Relaxed structures: CsTlO2

In CsTlO2, a fraction x of the Tl atoms was replaced by In. Every composition used one cell of 12 atoms with 3 of these sites, and the atoms and the lattice relaxed.

CsTlO2 (R-3m), relaxed in r2SCAN+D4 (our DFT code):
{"group": "R-3m", "cell": {"a": 3.543, "c": 20.06}, "sites": [["Cs", "3a", 0, 0, 0], ["O", "6c", 0, 0, 0.2239], ["Tl", "3b", 0, 0, 0.5]]}

CsTlO2 (R-3m), relaxed in TM (VASP):
{"group": "R-3m", "cell": {"a": 3.555, "c": 20.018}, "sites": [["Cs", "3a", 0, 0, 0], ["O", "6c", 0, 0, 0.2246], ["Tl", "3b", 0, 0, 0.5]]}

CsTlO2 (started in R-3m), relaxed in LDA (CP2K):
{"group": "C2/m", "cell": {"a": 6.125, "b": 3.537, "c": 6.855, "beta": 107.33}, "sites": [["Cs", "2a", 0, 0, 0], ["O", "4i", 0.2247, 0, 0.6737], ["Tl", "2d", 0, 0.5, 0.5]]}

Cs3Tl2InO6 (C2/m), relaxed in PBEsol (our DFT code):
{"group": "C2/m", "cell": {"a": 6.047, "b": 10.477, "c": 6.928, "beta": 106.89}, "sites": [["Cs", "2b", 0, 0.5, 0], ["Cs", "4g", 0, 0.1675, 0], ["In", "2c", 0, 0, 0.5], ["O", "4i", 0.2358, 0.5, 0.6718], ["O", "8j", 0.2179, 0.1607, 0.6709], ["Tl", "4h", 0, 0.3334, 0.5]]}

Cs3Tl2InO6 (C2/m), relaxed in r2SCAN+D4 (our DFT code):
{"group": "C2/m", "cell": {"a": 6.058, "b": 10.498, "c": 6.986, "beta": 106.77}, "sites": [["Cs", "2b", 0, 0.5, 0], ["Cs", "4g", 0, 0.1674, 0], ["In", "2c", 0, 0, 0.5], ["O", "4i", 0.2353, 0.5, 0.6694], ["O", "8j", 0.2169, 0.1605, 0.6685], ["Tl", "4h", 0, 0.3334, 0.5]]}

Cs3Tl2InO6 (C2/m), relaxed in LDA (CP2K):
{"group": "C2/m", "cell": {"a": 6.046, "b": 10.471, "c": 6.858, "beta": 107.08}, "sites": [["Cs", "2b", 0, 0.5, 0], ["Cs", "4g", 0, 0.1678, 0], ["In", "2c", 0, 0, 0.5], ["O", "4i", 0.2358, 0.5, 0.6717], ["O", "8j", 0.2175, 0.1605, 0.6706], ["Tl", "4h", 0, 0.3334, 0.5]]}

Cs3TlIn2O6 (C2/m), relaxed in PBEsol (our DFT code):
{"group": "C2/m", "cell": {"a": 5.973, "b": 10.349, "c": 6.921, "beta": 106.7}, "sites": [["Cs", "2a", 0, 0, 0], ["Cs", "4g", 0, 0.334, 0], ["In", "4h", 0, 0.1667, 0.5], ["O", "4i", 0.2111, 0, 0.6678], ["O", "8j", 0.2287, 0.3274, 0.6686], ["Tl", "2d", 0, 0.5, 0.5]]}

Cs3TlIn2O6 (C2/m), relaxed in TM (VASP):
{"group": "C2/m", "cell": {"a": 6.01, "b": 10.409, "c": 6.974, "beta": 106.73}, "sites": [["Cs", "2a", 0, 0, 0], ["Cs", "4g", 0, 0.3342, 0], ["In", "4h", 0, 0.1667, 0.5], ["O", "4i", 0.2108, 0, 0.6675], ["O", "8j", 0.2287, 0.3273, 0.6683], ["Tl", "2d", 0, 0.5, 0.5]]}

Cs3TlIn2O6 (C2/m), relaxed in LDA (CP2K):
{"group": "C2/m", "cell": {"a": 5.968, "b": 10.34, "c": 6.855, "beta": 106.85}, "sites": [["Cs", "2a", 0, 0, 0], ["Cs", "4g", 0, 0.3343, 0], ["In", "4h", 0, 0.1668, 0.5], ["O", "4i", 0.2109, 0, 0.6672], ["O", "8j", 0.2287, 0.3273, 0.6683], ["Tl", "2d", 0, 0.5, 0.5]]}

CsInO2 (R-3m), relaxed in r2SCAN (our DFT code):
{"group": "R-3m", "cell": {"a": 3.422, "c": 20.106}, "sites": [["Cs", "3a", 0, 0, 0], ["In", "3b", 0, 0, 0.5], ["O", "6c", 0, 0, 0.2209]]}

CsInO2 (R-3m), relaxed in r2SCAN+D4 (our DFT code):
{"group": "R-3m", "cell": {"a": 3.414, "c": 20.051}, "sites": [["Cs", "3a", 0, 0, 0], ["In", "3b", 0, 0, 0.5], ["O", "6c", 0, 0, 0.221]]}

CsInO2 (started in R-3m), relaxed in TM (VASP):
{"group": "C2/m", "cell": {"a": 5.945, "b": 3.428, "c": 6.965, "beta": 106.53}, "sites": [["Cs", "2a", 0, 0, 0], ["In", "2d", 0, 0.5, 0.5], ["O", "4i", 0.2216, 0, 0.6652]]}

CsInO2 (started in R-3m), relaxed in LDA (CP2K):
{"group": "C2/m", "cell": {"a": 5.896, "b": 3.405, "c": 6.85, "beta": 106.69}, "sites": [["Cs", "2a", 0, 0, 0], ["In", "2d", 0, 0.5, 0.5], ["O", "4i", 0.2218, 0, 0.665]]}
